Relaxed structures from a DFT study of Mn on Ga's site at the threading screw (c-type) dislocation in GaN (P63mc)

They can include metastable forms and reference structures, such as a clean host or a free molecule. Learned potentials proposed many of the starting structures, and made any amorphous part.

The defect in the dipole's cell (Ga335MnN336, charge -2, net moment 4 μB), relaxed in r2SCAN:
672
Lattice="17.5781 -19.2567 2.5678 20.6375 19.2567 -2.5087 0 0 10.3674" pbc="T T T"
N 15.401 13.288 -1.383
N 16.972 10.533 -1.331
N 23.316 10.562 -1.303
N 24.905 13.323 -1.291
N 20.144 10.55 -1.239
N 18.562 13.308 -1.184
N 21.734 13.321 -1.159
N 23.312 16.088 -0.989
Ga 13.749 8.711 -0.907
Ga 26.524 8.714 -0.895
N 20.147 16.077 -0.947
Ga 15.353 11.455 -0.79
Ga 24.921 5.978 -0.68
Ga 16.943 8.706 -0.675
Ga 23.331 8.723 -0.668
Ga 24.931 11.467 -0.733
Ga 15.341 5.958 -0.649
Ga 20.138 8.715 -0.593
Ga 18.541 11.459 -0.613
Ga 21.736 11.467 -0.595
Ga 16.948 14.209 -0.567
Ga 18.539 5.965 -0.502
Ga 21.733 5.972 -0.509
Ga 20.138 14.21 -0.457
Ga 23.331 14.216 -0.508
N 4.264 3.244 -0.25
Ga 16.945 3.217 -0.319
Ga 20.136 3.224 -0.271
Ga 23.323 3.229 -0.336
Ga 18.547 16.958 -0.243
Ga 21.724 16.962 -0.224
Ga 12.195 0.464 0.027
Ga 15.374 0.469 -0.002
Ga 18.551 0.471 0.01
Ga 21.716 0.478 0.017
Ga 24.864 0.484 0.01
N 32.829 3.187 -0.014
N 7.503 3.236 0.062
N 9.268 0.39 0.237
Ga 2.647 2.289 0.231
Ga 16.998 -2.286 0.327
Ga 23.374 -2.262 0.391
Ga 5.838 2.288 0.355
Ga 34.473 2.259 0.37
N 31.235 5.959 0.448
N 28.281 -3.146 0.513
Ga 13.82 -2.286 0.485
N 9.055 5.958 0.509
Ga 26.577 -2.23 0.628
Ga 31.231 2.177 0.631
N 29.631 3.2 0.55
N 10.619 8.714 0.705
N 29.659 8.726 0.721
Ga 24.979 -5.008 0.792
N 8.953 -3.152 0.777
N 10.739 3.222 0.814
Ga 32.863 4.985 0.821
N 7.435 -5.933 0.917
Ga 12.242 -5.031 0.907
Ga 10.636 -2.248 0.94
Ga 9.054 2.389 0.877
Ga 7.398 5.038 0.877
N 28.066 5.962 0.907
N 12.219 5.955 0.981
N 13.79 8.708 1.049
Ga 10.65 -7.783 1.135
Ga 26.572 -7.762 1.09
N 26.487 8.731 1.061
Ga 28.164 -4.963 1.202
N 31.467 -3.206 1.157
Ga 8.988 7.79 1.157
N 15.393 11.445 1.164
N 24.903 11.495 1.223
N 5.826 -3.17 1.317
N 26.381 3.278 1.334
Ga 29.71 4.971 1.266
N 15.364 5.929 1.307
N 24.867 5.999 1.273
N 16.961 8.693 1.279
N 23.301 8.737 1.286
N 18.554 11.468 1.341
Ga 9.066 -4.994 1.361
N 13.791 3.145 1.446
Ga 10.583 5.033 1.398
N 21.714 5.955 1.445
N 20.133 8.712 1.361
N 21.725 11.486 1.359
N 16.981 14.229 1.388
N 23.317 14.251 1.447
Ga 7.481 -7.783 1.493
Ga 29.741 -7.77 1.458
N 34.567 -3.182 1.523
N 18.54 5.939 1.452
Ga 12.162 7.799 1.545
Ga 28.118 7.783 1.528
N 20.145 14.238 1.497
Ga 29.882 -2.165 1.58
N 16.954 3.173 1.638
N 23.282 3.19 1.614
Ga 31.352 -5.036 1.7
N 7.173 -0.376 1.665
N 27.515 0.652 1.673
N 20.123 3.185 1.683
Ga 13.752 10.554 1.655
Ga 26.527 10.556 1.711
N 18.558 16.995 1.712
N 21.727 17.001 1.731
Ga 5.883 -5.039 1.784
N 4.188 -0.394 1.807
N 33.094 -0.382 1.835
Ga 26.496 5.082 1.805
Ga 15.343 7.793 1.848
Ga 24.92 7.825 1.845
Ga 15.367 13.269 1.849
Ga 7.405 -2.258 1.891
N 1.069 -0.413 1.851
N 36.161 -0.416 1.912
Mn 28.108 2.291 1.897
Ga 13.747 5.036 1.877
Ga 16.949 10.535 1.9
Ga 23.332 10.564 1.928
Ga 24.934 13.312 1.937
N 30.082 -0.335 1.99
N 12.242 0.295 1.982
N 15.393 0.399 1.954
N 18.545 0.421 1.965
N 21.684 0.426 1.972
N 24.775 0.401 1.958
Ga 18.541 7.796 2.003
Ga 21.735 7.806 2.002
Ga 20.139 10.55 1.992
Ga 18.543 13.294 2.045
Ga 32.953 -2.276 2.148
Ga 12.225 2.224 2.061
Ga 16.943 5.048 2.104
Ga 23.331 5.058 2.077
Ga 21.736 13.304 2.071
N 18.632 -16.02 2.247
Ga 4.263 -2.283 2.189
Ga 24.931 2.308 2.243
N 2.642 2.353 2.187
Ga 20.138 5.054 2.166
Ga 23.331 16.054 2.239
N 15.425 -16.027 2.295
N 16.998 -2.339 2.283
N 20.178 -2.332 2.267
N 23.363 -2.337 2.35
Ga 8.811 0.345 2.31
Ga 15.37 2.292 2.325
N 5.818 2.381 2.304
N 34.497 2.353 2.331
Ga 20.133 16.044 2.282
N 13.828 -2.362 2.437
Ga 18.547 2.303 2.402
Ga 21.728 2.308 2.395
N 17.012 -13.29 2.497
N 20.222 -13.283 2.51
N 18.6 -5.078 2.489
N 21.794 -5.075 2.54
N 13.796 -13.301 2.641
N 18.611 -10.551 2.606
N 17.006 -7.819 2.631
N 20.207 -7.812 2.621
N 15.411 -5.085 2.585
N 26.585 -2.336 2.598
Ga 2.629 0.463 2.59
Ga 5.732 0.474 2.587
N 31.303 2.408 2.61
N 23.432 -13.285 2.695
N 15.404 -10.559 2.679
N 21.817 -10.546 2.688
N 24.99 -5.06 2.747
Ga 16.981 -0.454 2.706
Ga 20.132 -0.449 2.709
Ga 23.263 -0.441 2.741
Ga 31.584 0.512 2.689
Ga 34.594 0.453 2.683
Ga 37.709 0.457 2.665
Ga 17.032 -16.973 2.795
N 13.81 -7.822 2.792
N 23.408 -7.804 2.763
Ga 13.835 -0.46 2.758
Ga 26.399 -0.407 2.762
N 8.969 2.271 2.833
N 7.428 5.065 2.831
N 32.865 5.088 2.778
N 12.201 -10.545 2.899
N 25.017 -10.547 2.923
N 12.23 -5.095 2.86
N 10.678 -2.423 2.9
N 26.597 -7.797 3.046
Ga 18.598 -3.207 2.983
Ga 21.775 -3.2 3.022
Ga 4.216 3.216 2.977
Ga 15.421 -14.233 3.114
Ga 18.614 -14.221 3.057
Ga 21.8 -14.217 3.148
N 10.61 -7.778 3.093
Ga 15.433 -3.215 3.07
Ga 10.716 -0.537 3.112
N 9.034 7.775 3.116
Ga 17.017 -11.476 3.234
Ga 20.204 -11.465 3.241
Ga 17.02 -5.968 3.206
Ga 20.198 -5.957 3.188
N 28.179 -5.064 3.157
Ga 24.967 -3.168 3.191
Ga 32.904 3.206 3.203
N 29.637 4.999 3.237
Ga 15.426 -8.731 3.339
Ga 18.61 -8.717 3.258
Ga 21.795 -8.706 3.329
Ga 23.38 -5.943 3.319
N 9.013 -4.996 3.323
Ga 7.385 3.184 3.275
Ga 13.824 -11.487 3.376
Ga 23.387 -11.462 3.407
N 29.783 -7.785 3.415
Ga 13.849 -5.984 3.383
Ga 12.299 -3.247 3.366
N 10.628 4.977 3.36
Ga 24.974 -8.704 3.546
N 7.437 -7.759 3.451
N 29.869 -2.546 3.497
N 12.203 7.762 3.504
N 28.07 7.78 3.487
Ga 12.237 -8.721 3.563
Ga 26.546 -5.944 3.616
N 31.42 -5.085 3.649
N 13.788 10.54 3.612
Ga 10.649 -11.491 3.663
Ga 10.655 -5.946 3.724
N 5.851 -4.984 3.743
Ga 28.143 -3.216 3.71
Ga 8.983 5.936 3.733
Ga 31.285 5.915 3.669
N 26.491 10.556 3.668
N 27.942 2.185 3.826
Ga 29.653 3.133 3.798
N 13.792 4.992 3.835
N 26.452 5.04 3.768
N 15.373 7.772 3.804
N 24.892 7.805 3.801
N 15.381 13.31 3.802
Ga 9.064 -8.711 3.893
Ga 28.149 -8.697 3.879
N 7.436 -2.174 3.85
Ga 29.739 -0.643 3.881
Ga 10.574 8.715 3.932
Ga 29.702 8.698 3.948
N 16.966 10.541 3.853
N 20.14 10.554 3.945
N 23.314 10.563 3.882
N 24.903 13.323 3.893
Ga 29.738 -5.939 4.041
Ga 9.082 -3.173 3.982
N 12.24 2.18 4.007
Ga 10.567 3.146 4.008
N 23.297 5.039 4.034
N 18.549 7.784 3.956
N 21.722 7.796 3.956
N 18.552 13.315 4
N 21.728 13.324 4.026
Ga 7.481 -5.941 4.145
N 32.978 -2.258 4.101
N 4.266 -2.234 4.146
N 16.959 5.017 4.059
N 20.131 5.03 4.12
Ga 28.113 5.936 4.132
N 24.851 2.268 4.214
Ga 12.154 5.944 4.208
N 20.129 16.083 4.238
N 23.305 16.09 4.195
N 15.374 2.25 4.279
Ga 13.749 8.714 4.276
Ga 26.528 8.71 4.288
Ga 31.361 -3.278 4.401
N 18.544 2.266 4.357
N 21.708 2.272 4.352
Ga 15.345 11.467 4.393
Ga 5.903 -3.182 4.542
N 2.666 0.503 4.543
N 5.862 0.537 4.519
Ga 26.492 3.223 4.541
Ga 15.341 5.959 4.534
Ga 24.923 5.977 4.503
Ga 16.94 8.711 4.508
Ga 23.331 8.723 4.517
Ga 24.931 11.466 4.451
N 34.535 0.487 4.637
N 37.704 0.495 4.619
Ga 20.136 8.718 4.59
Ga 18.538 11.464 4.571
Ga 21.734 11.469 4.59
Ga 16.937 14.218 4.615
Ga 34.517 -3.216 4.742
N 13.768 -0.51 4.714
N 16.959 -0.493 4.66
N 20.131 -0.487 4.664
N 23.278 -0.488 4.696
N 26.369 -0.497 4.725
N 31.346 0.46 4.676
Ga 13.739 3.207 4.669
Ga 18.539 5.967 4.681
Ga 21.733 5.974 4.673
Ga 20.132 14.214 4.727
Ga 23.328 14.217 4.676
N 17.04 -16.913 4.753
Ga 23.322 3.233 4.832
N 18.584 -3.232 4.938
Ga 7.514 -0.406 4.905
Ga 28.029 0.436 4.888
N 4.264 3.245 4.934
Ga 16.946 3.218 4.865
Ga 20.136 3.225 4.911
Ga 18.523 16.959 4.943
N 18.619 -14.17 5.011
N 15.383 -3.237 5.026
N 21.783 -3.23 4.979
Ga 4.271 -0.451 5.042
Ga 21.713 16.963 4.96
N 15.423 -14.171 5.07
N 21.812 -14.163 5.102
N 20.203 -5.967 5.142
Ga 1.076 -0.462 5.084
Ga 32.906 -0.483 5.09
Ga 36.11 -0.472 5.148
N 10.467 -0.407 5.092
N 17.013 -11.44 5.187
N 20.214 -11.435 5.195
N 18.609 -8.704 5.212
N 16.999 -5.971 5.16
N 24.993 -3.225 5.154
Ga 12.195 0.465 5.211
Ga 15.374 0.47 5.183
Ga 18.551 0.472 5.197
Ga 21.715 0.483 5.209
Ga 24.858 0.512 5.179
N 7.503 3.236 5.246
N 32.84 3.224 5.164
N 13.81 -11.442 5.331
N 15.405 -8.708 5.293
N 21.814 -8.703 5.283
N 13.793 -5.97 5.339
N 23.41 -5.964 5.277
N 12.164 -3.212 5.329
N 23.416 -11.444 5.362
N 9.267 0.39 5.422
Ga 2.646 2.29 5.415
Ga 15.445 -16.051 5.523
Ga 18.622 -16.046 5.476
N 12.199 -8.711 5.52
N 25.016 -8.711 5.504
Ga 16.997 -2.286 5.512
Ga 20.181 -2.28 5.496
Ga 5.838 2.289 5.539
N 10.608 -11.476 5.621
N 26.615 -5.949 5.578
Ga 23.367 -2.265 5.575
Ga 34.472 2.267 5.551
N 31.233 5.955 5.629
Ga 17.02 -13.3 5.727
Ga 20.202 -13.292 5.74
N 10.591 -5.943 5.684
Ga 18.604 -5.037 5.719
N 28.235 -3.156 5.685
Ga 13.82 -2.286 5.669
N 9.055 5.96 5.693
Ga 18.61 -10.544 5.837
N 9.021 -8.71 5.85
N 28.198 -8.717 5.837
Ga 15.42 -5.044 5.816
Ga 21.791 -5.028 5.771
Ga 26.544 -2.232 5.805
Ga 31.268 2.213 5.776
N 29.581 3.188 5.767
Ga 13.836 -13.305 5.866
Ga 23.383 -13.295 5.922
Ga 15.424 -10.552 5.908
Ga 21.796 -10.538 5.918
Ga 17.016 -7.796 5.861
Ga 20.202 -7.787 5.852
N 10.621 8.716 5.889
N 29.656 8.721 5.905
Ga 13.829 -7.802 6.022
Ga 23.39 -7.779 5.992
N 29.786 -5.939 6.001
Ga 24.974 -5.008 5.979
N 8.951 -3.153 5.961
N 10.74 3.222 5.999
Ga 32.872 5.003 6.015
Ga 12.234 -10.562 6.125
N 7.434 -5.933 6.102
Ga 12.241 -5.032 6.091
Ga 10.634 -2.249 6.124
Ga 9.054 2.389 6.062
Ga 7.399 5.039 6.061
N 28.062 5.954 6.088
Ga 24.982 -10.542 6.152
N 12.22 5.954 6.165
N 13.791 8.708 6.232
N 26.487 8.724 6.244
Ga 10.649 -7.785 6.319
Ga 26.569 -7.765 6.275
N 31.373 -3.15 6.343
Ga 8.989 7.791 6.341
N 15.393 11.449 6.346
Ga 28.147 -4.967 6.384
N 24.904 11.491 6.406
Ga 9.065 -4.994 6.545
N 5.822 -3.17 6.501
N 26.474 3.17 6.499
Ga 29.71 4.986 6.451
N 15.367 5.928 6.491
N 24.894 5.954 6.456
N 16.962 8.693 6.462
N 20.137 8.707 6.544
N 23.312 8.72 6.471
N 18.557 11.465 6.524
N 21.729 11.479 6.543
Ga 29.738 -7.767 6.639
N 13.795 3.144 6.63
Ga 10.583 5.033 6.582
N 18.545 5.937 6.636
N 21.723 5.947 6.628
N 16.988 14.228 6.569
N 23.319 14.249 6.631
Ga 7.481 -7.784 6.677
N 34.529 -3.168 6.7
Ga 29.731 -2.165 6.737
Ga 12.163 7.8 6.729
Ga 28.116 7.777 6.713
N 20.149 14.235 6.68
N 7.17 -0.376 6.849
N 16.962 3.17 6.822
N 23.322 3.178 6.794
Ga 13.755 10.552 6.84
Ga 31.324 -5.013 6.874
N 28.235 0.344 6.873
N 20.141 3.18 6.867
Ga 26.526 10.55 6.895
N 18.571 16.994 6.895
N 21.733 17 6.914
Ga 5.882 -5.039 6.968
N 1.044 -0.411 7.037
N 4.179 -0.393 6.991
Ga 28.111 2.279 6.994
Ga 26.526 5.038 6.984
Ga 15.345 7.792 7.031
Ga 24.931 7.8 7.027
Ga 15.371 13.272 7.032
Ga 7.403 -2.258 7.075
N 32.907 -0.378 7.054
N 36.095 -0.413 7.101
N 15.402 0.398 7.138
N 24.956 0.408 7.14
Ga 13.749 5.036 7.061
Ga 16.95 10.535 7.083
Ga 23.337 10.554 7.11
Ga 24.935 13.309 7.12
N 12.247 0.295 7.166
N 18.571 0.42 7.151
N 21.752 0.424 7.162
Ga 12.228 2.224 7.246
Ga 18.543 7.794 7.186
Ga 21.739 7.8 7.187
Ga 20.142 10.546 7.176
Ga 18.548 13.29 7.229
Ga 32.907 -2.285 7.339
N 29.524 -0.276 7.264
Ga 16.946 5.047 7.288
Ga 23.337 5.05 7.266
Ga 21.74 13.299 7.255
N 18.631 -16.019 7.432
Ga 4.258 -2.283 7.373
N 2.635 2.352 7.371
Ga 20.143 5.051 7.35
Ga 23.335 16.052 7.422
N 15.425 -16.024 7.48
N 17.006 -2.338 7.466
N 20.195 -2.329 7.451
N 23.4 -2.329 7.532
Ga 8.809 0.344 7.495
Ga 15.376 2.292 7.509
Ga 24.942 2.306 7.472
N 34.462 2.348 7.509
N 5.815 2.38 7.488
Ga 20.142 16.042 7.466
N 13.831 -2.362 7.62
Ga 18.558 2.302 7.587
Ga 21.749 2.308 7.583
N 17.014 -13.287 7.682
N 20.223 -13.281 7.695
N 18.606 -5.074 7.673
N 21.804 -5.065 7.725
N 13.801 -13.292 7.825
N 18.613 -10.548 7.79
N 17.009 -7.816 7.814
N 20.211 -7.808 7.805
N 15.413 -5.084 7.769
N 26.64 -2.35 7.777
Ga 2.615 0.462 7.773
Ga 5.726 0.474 7.77
Ga 31.358 0.539 7.837
Ga 37.672 0.454 7.847
N 31.24 2.425 7.768
N 23.433 -13.283 7.879
N 15.407 -10.555 7.863
N 21.819 -10.543 7.872
N 23.413 -7.798 7.947
N 25.006 -5.047 7.935
Ga 13.84 -0.46 7.941
Ga 16.996 -0.453 7.889
Ga 20.171 -0.446 7.892
Ga 23.364 -0.432 7.919
Ga 26.583 -0.426 7.934
Ga 34.498 0.447 7.859
Ga 17.031 -16.972 7.981
N 13.811 -7.822 7.975
N 12.23 -5.095 8.043
N 8.968 2.271 8.016
N 7.427 5.064 8.014
N 32.853 5.073 7.971
N 12.2 -10.546 8.082
N 25.02 -10.541 8.108
N 10.68 -2.423 8.084
Ga 18.615 -14.22 8.241
N 26.605 -7.785 8.232
Ga 18.609 -3.202 8.167
Ga 21.799 -3.187 8.206
Ga 4.211 3.215 8.16
Ga 15.423 -14.229 8.3
Ga 21.801 -14.216 8.332
N 10.61 -7.779 8.276
N 28.21 -5.042 8.346
Ga 15.438 -3.214 8.253
Ga 10.718 -0.537 8.294
N 9.034 7.775 8.299
Ga 17.018 -11.474 8.418
Ga 20.206 -11.463 8.425
Ga 18.613 -8.714 8.442
Ga 17.024 -5.965 8.389
Ga 20.206 -5.951 8.371
Ga 25.006 -3.154 8.389
Ga 32.867 3.182 8.396
N 29.63 5.038 8.407
Ga 15.429 -8.728 8.523
Ga 21.799 -8.702 8.512
Ga 23.392 -5.934 8.504
N 9.013 -4.997 8.506
Ga 12.301 -3.247 8.549
Ga 7.383 3.184 8.458
N 10.627 4.977 8.544
Ga 13.827 -11.481 8.561
Ga 23.389 -11.459 8.591
N 7.436 -7.762 8.634
N 29.788 -7.785 8.598
Ga 13.85 -5.983 8.566
Ga 12.237 -8.72 8.747
Ga 24.98 -8.697 8.73
N 29.945 -2.425 8.706
N 12.203 7.761 8.688
N 28.067 7.79 8.67
Ga 10.647 -11.491 8.846
Ga 26.565 -5.928 8.802
N 31.422 -5.072 8.824
N 13.792 10.535 8.797
Ga 10.655 -5.946 8.908
N 5.852 -4.985 8.927
Ga 28.215 -3.202 8.921
N 27.932 2.261 8.941
N 26.45 5.043 8.935
Ga 8.982 5.936 8.917
Ga 31.281 5.926 8.858
N 26.491 10.559 8.851
N 7.437 -2.175 9.034
Ga 29.632 3.199 9.015
N 13.791 4.992 9.018
N 15.374 7.77 8.987
N 24.892 7.804 8.98
Ga 9.064 -8.713 9.077
Ga 28.153 -8.695 9.063
N 18.551 7.781 9.139
N 21.723 7.793 9.14
Ga 10.574 8.715 9.116
Ga 29.702 8.702 9.132
Ga 29.753 -5.945 9.232
Ga 9.083 -3.174 9.165
N 12.239 2.18 9.191
Ga 10.566 3.145 9.191
N 16.959 5.016 9.243
N 23.297 5.033 9.219
Ga 7.482 -5.943 9.328
N 33.016 -2.263 9.283
N 4.269 -2.235 9.329
N 20.131 5.028 9.303
Ga 28.105 5.95 9.318
Ga 29.713 -0.625 9.384
N 24.857 2.261 9.417
Ga 12.153 5.943 9.391
N 15.373 2.249 9.462
N 18.543 2.266 9.54
N 21.708 2.272 9.534
Ga 31.404 -3.278 9.594
Ga 5.905 -3.183 9.726
N 2.668 0.503 9.724
N 5.863 0.537 9.702
N 16.959 -0.493 9.842
N 20.129 -0.488 9.842
N 31.354 0.42 9.783
N 34.545 0.493 9.8
N 37.708 0.495 9.797
Ga 26.499 3.246 9.778
N 17.024 -16.916 9.937
Ga 34.538 -3.223 9.935
N 13.768 -0.511 9.897
N 23.275 -0.492 9.861
N 26.357 -0.537 9.864
Ga 13.738 3.207 9.853
N 18.585 -3.232 10.121
Ga 7.515 -0.406 10.087
N 18.615 -14.173 10.195
N 15.384 -3.237 10.209
N 21.788 -3.228 10.161
Ga 4.273 -0.452 10.224
Ga 27.939 0.534 10.21
N 15.415 -14.18 10.255
N 21.81 -14.164 10.286
N 16.999 -5.972 10.343
N 20.204 -5.967 10.325
N 25.007 -3.221 10.348
Ga 1.079 -0.462 10.264
Ga 32.932 -0.488 10.253
Ga 36.114 -0.47 10.325
N 10.467 -0.407 10.274
N 17.011 -11.443 10.371
N 20.213 -11.437 10.378
N 18.609 -8.706 10.395
N 13.808 -11.448 10.516
N 23.416 -11.444 10.546
N 15.404 -8.71 10.477
N 21.815 -8.703 10.466
N 13.794 -5.97 10.523
N 23.414 -5.964 10.46
N 12.165 -3.212 10.512
Ga 15.422 -16.063 10.706
Ga 18.611 -16.05 10.66
N 12.2 -8.709 10.703
N 25.019 -8.709 10.687
Ga 20.184 -2.28 10.678
N 10.61 -11.469 10.803
N 26.626 -5.944 10.761
Ga 17.014 -13.306 10.91
Ga 20.199 -13.294 10.923
N 10.592 -5.943 10.867
Ga 18.605 -5.038 10.902
Ga 18.608 -10.547 11.02
N 9.022 -8.707 11.033
N 28.2 -8.717 11.021
Ga 17.015 -7.797 11.045
Ga 20.202 -7.788 11.034
Ga 15.421 -5.044 10.999
Ga 21.793 -5.028 10.953
Ga 13.829 -13.314 11.052
Ga 23.382 -13.295 11.105
Ga 15.422 -10.556 11.092
Ga 21.795 -10.539 11.101
Ga 13.83 -7.801 11.205
Ga 23.39 -7.779 11.175
N 29.801 -5.943 11.189
Ga 12.235 -10.56 11.309
Ga 24.982 -10.541 11.335
